Relaxed structures from a DFT study of CH3C(C)C(CH)CH3 adsorbed on Ru(0001)

They can include metastable forms and reference structures, such as a clean host or a free molecule. Learned potentials proposed many of the starting structures, and made any amorphous part.

A slab (C6H7Ru64), relaxed in rev-vdW-DF2 with the first 32 atoms held:
77
Lattice="10.8425 0 0 -5.4212 9.3898 0 0 0 25" pbc="T T F"
Ru 0 1.565 6
Ru 2.711 1.565 6
Ru 5.421 1.565 6
Ru 8.132 1.565 6
Ru -1.355 3.912 6
Ru 1.355 3.912 6
Ru 4.066 3.912 6
Ru 6.777 3.912 6
Ru -2.711 6.26 6
Ru 0 6.26 6
Ru 2.711 6.26 6
Ru 5.421 6.26 6
Ru -4.066 8.607 6
Ru -1.355 8.607 6
Ru 1.355 8.607 6
Ru 4.066 8.607 6
Ru 1.355 0.783 8.138
Ru 4.066 0.783 8.138
Ru 6.777 0.783 8.138
Ru 9.487 0.783 8.138
Ru 0 3.13 8.138
Ru 2.711 3.13 8.138
Ru 5.421 3.13 8.138
Ru 8.132 3.13 8.138
Ru -1.355 5.477 8.138
Ru 1.355 5.477 8.138
Ru 4.066 5.477 8.138
Ru 6.777 5.477 8.138
Ru -2.711 7.825 8.138
Ru 0 7.825 8.138
Ru 2.711 7.825 8.138
Ru 5.421 7.825 8.138
Ru 2.714 1.55 10.239
Ru 5.414 1.56 10.246
Ru -1.361 8.585 10.248
Ru 0.018 1.555 10.278
Ru 8.136 1.559 10.287
Ru -1.357 3.914 10.273
Ru 1.353 3.909 10.27
Ru 4.079 3.921 10.269
Ru 6.78 3.906 10.272
Ru -2.707 6.245 10.273
Ru 0.014 6.252 10.274
Ru 2.716 6.26 10.271
Ru 5.433 6.259 10.27
Ru -4.059 8.613 10.271
Ru 1.36 8.608 10.283
Ru 4.075 8.605 10.268
Ru 9.522 0.78 12.334
Ru -0.035 3.144 12.329
Ru 8.164 3.144 12.329
Ru -1.348 5.483 12.329
Ru 1.362 5.484 12.329
Ru 4.077 5.516 12.324
Ru 6.777 5.473 12.331
Ru -2.704 7.786 12.326
Ru -0.002 7.787 12.329
Ru 2.718 7.828 12.329
Ru 5.432 7.841 12.338
Ru 4.109 0.716 12.41
Ru 1.307 0.77 12.438
Ru 6.793 0.786 12.373
Ru 2.726 3.2 12.362
Ru 5.426 3.175 12.406
C 2.711 1.54 13.621
C 5.309 1.579 13.841
H 6.256 1.157 14.33
C 3.172 2.563 14.514
C 4.645 2.606 14.603
H 1.25 3.095 15.315
C 2.313 3.211 15.567
H 6.411 3.337 15.597
C 5.32 3.351 15.72
H 2.53 4.285 15.665
H 4.994 4.401 15.758
H 2.49 2.739 16.55
H 5.067 2.891 16.692

A slab (C6H7Ru64), relaxed in rev-vdW-DF2 with the first 32 atoms held:
77
Lattice="10.8425 0 0 -5.4212 9.3898 0 0 0 25" pbc="T T F"
Ru 0 1.565 6
Ru 2.711 1.565 6
Ru 5.421 1.565 6
Ru 8.132 1.565 6
Ru -1.355 3.912 6
Ru 1.355 3.912 6
Ru 4.066 3.912 6
Ru 6.777 3.912 6
Ru -2.711 6.26 6
Ru 0 6.26 6
Ru 2.711 6.26 6
Ru 5.421 6.26 6
Ru -4.066 8.607 6
Ru -1.355 8.607 6
Ru 1.355 8.607 6
Ru 4.066 8.607 6
Ru 1.355 0.783 8.138
Ru 4.066 0.783 8.138
Ru 6.777 0.783 8.138
Ru 9.487 0.783 8.138
Ru 0 3.13 8.138
Ru 2.711 3.13 8.138
Ru 5.421 3.13 8.138
Ru 8.132 3.13 8.138
Ru -1.355 5.477 8.138
Ru 1.355 5.477 8.138
Ru 4.066 5.477 8.138
Ru 6.777 5.477 8.138
Ru -2.711 7.825 8.138
Ru 0 7.825 8.138
Ru 2.711 7.825 8.138
Ru 5.421 7.825 8.138
Ru 4.073 3.893 10.232
Ru 4.077 8.614 10.239
Ru 0.003 1.563 10.275
Ru 2.728 1.559 10.271
Ru 5.42 1.57 10.288
Ru 8.137 1.558 10.273
Ru -1.346 3.912 10.269
Ru 1.357 3.895 10.264
Ru 6.763 3.903 10.281
Ru -2.696 6.254 10.274
Ru -0.005 6.255 10.256
Ru 2.705 6.271 10.262
Ru 5.441 6.272 10.25
Ru -4.056 8.604 10.27
Ru -1.35 8.59 10.29
Ru 1.373 8.601 10.282
Ru 4.066 0.732 12.336
Ru 1.363 0.781 12.339
Ru 6.767 0.817 12.342
Ru 9.475 0.771 12.331
Ru 0.002 3.116 12.334
Ru 8.098 3.131 12.338
Ru -1.374 5.453 12.333
Ru 4.081 5.529 12.296
Ru 6.82 5.495 12.327
Ru -2.732 7.816 12.335
Ru -0.009 7.821 12.339
Ru 5.424 7.838 12.321
Ru 2.622 3.078 12.391
Ru 1.372 5.48 12.408
Ru 2.698 7.815 12.418
Ru 5.447 3.117 12.451
C 3.968 3.93 13.609
C 1.85 6.857 14.038
C 3.681 5.113 14.382
C 2.232 5.558 14.511
H 1.019 7.336 14.598
H 5.662 5.338 15.23
C 4.623 5.631 15.446
H 1.503 3.787 15.521
H 4.568 6.729 15.506
C 1.434 4.882 15.606
H 0.373 5.168 15.566
H 4.35 5.22 16.434
H 1.835 5.168 16.595

A slab (C6H7Ru64), relaxed in rev-vdW-DF2 with the first 32 atoms held:
77
Lattice="10.8425 0 0 -5.4212 9.3898 0 0 0 25" pbc="T T F"
Ru 0 1.565 6
Ru 2.711 1.565 6
Ru 5.421 1.565 6
Ru 8.132 1.565 6
Ru -1.355 3.912 6
Ru 1.355 3.912 6
Ru 4.066 3.912 6
Ru 6.777 3.912 6
Ru -2.711 6.26 6
Ru 0 6.26 6
Ru 2.711 6.26 6
Ru 5.421 6.26 6
Ru -4.066 8.607 6
Ru -1.355 8.607 6
Ru 1.355 8.607 6
Ru 4.066 8.607 6
Ru 1.355 0.783 8.138
Ru 4.066 0.783 8.138
Ru 6.777 0.783 8.138
Ru 9.487 0.783 8.138
Ru 0 3.13 8.138
Ru 2.711 3.13 8.138
Ru 5.421 3.13 8.138
Ru 8.132 3.13 8.138
Ru -1.355 5.477 8.138
Ru 1.355 5.477 8.138
Ru 4.066 5.477 8.138
Ru 6.777 5.477 8.138
Ru -2.711 7.825 8.138
Ru 0 7.825 8.138
Ru 2.711 7.825 8.138
Ru 5.421 7.825 8.138
Ru -1.343 3.891 10.247
Ru -4.07 8.599 10.237
Ru -1.363 8.616 10.241
Ru 1.371 8.613 10.237
Ru 5.431 1.549 10.269
Ru 0.006 1.553 10.281
Ru 2.718 1.559 10.278
Ru 8.136 1.564 10.273
Ru 1.364 3.899 10.257
Ru 4.07 3.908 10.266
Ru 6.794 3.907 10.265
Ru 2.709 6.249 10.273
Ru -2.699 6.26 10.275
Ru 0.01 6.261 10.257
Ru 5.433 6.262 10.276
Ru 4.079 8.598 10.284
Ru 1.371 0.764 12.33
Ru 4.08 0.813 12.337
Ru 6.776 0.814 12.331
Ru 9.494 0.78 12.331
Ru 0.012 3.086 12.32
Ru 2.717 3.129 12.33
Ru 5.429 3.127 12.324
Ru 8.141 3.128 12.326
Ru 4.101 5.453 12.328
Ru 6.742 5.452 12.336
Ru 5.459 7.816 12.331
Ru -1.347 5.431 12.373
Ru 1.36 5.455 12.415
Ru -2.681 7.81 12.424
Ru 2.722 7.814 12.358
Ru 0.047 7.879 12.465
C -1.359 7.061 13.708
C 1.242 7.025 13.905
H 2.187 7.435 14.384
C -0.885 6.006 14.544
C 0.593 5.967 14.627
H -2.798 5.429 15.338
H -1.506 4.238 15.637
H 2.364 5.229 15.609
C -1.732 5.314 15.579
H 0.956 4.15 15.745
C 1.273 5.203 15.73
H -1.553 5.753 16.577
H 1.016 5.641 16.711
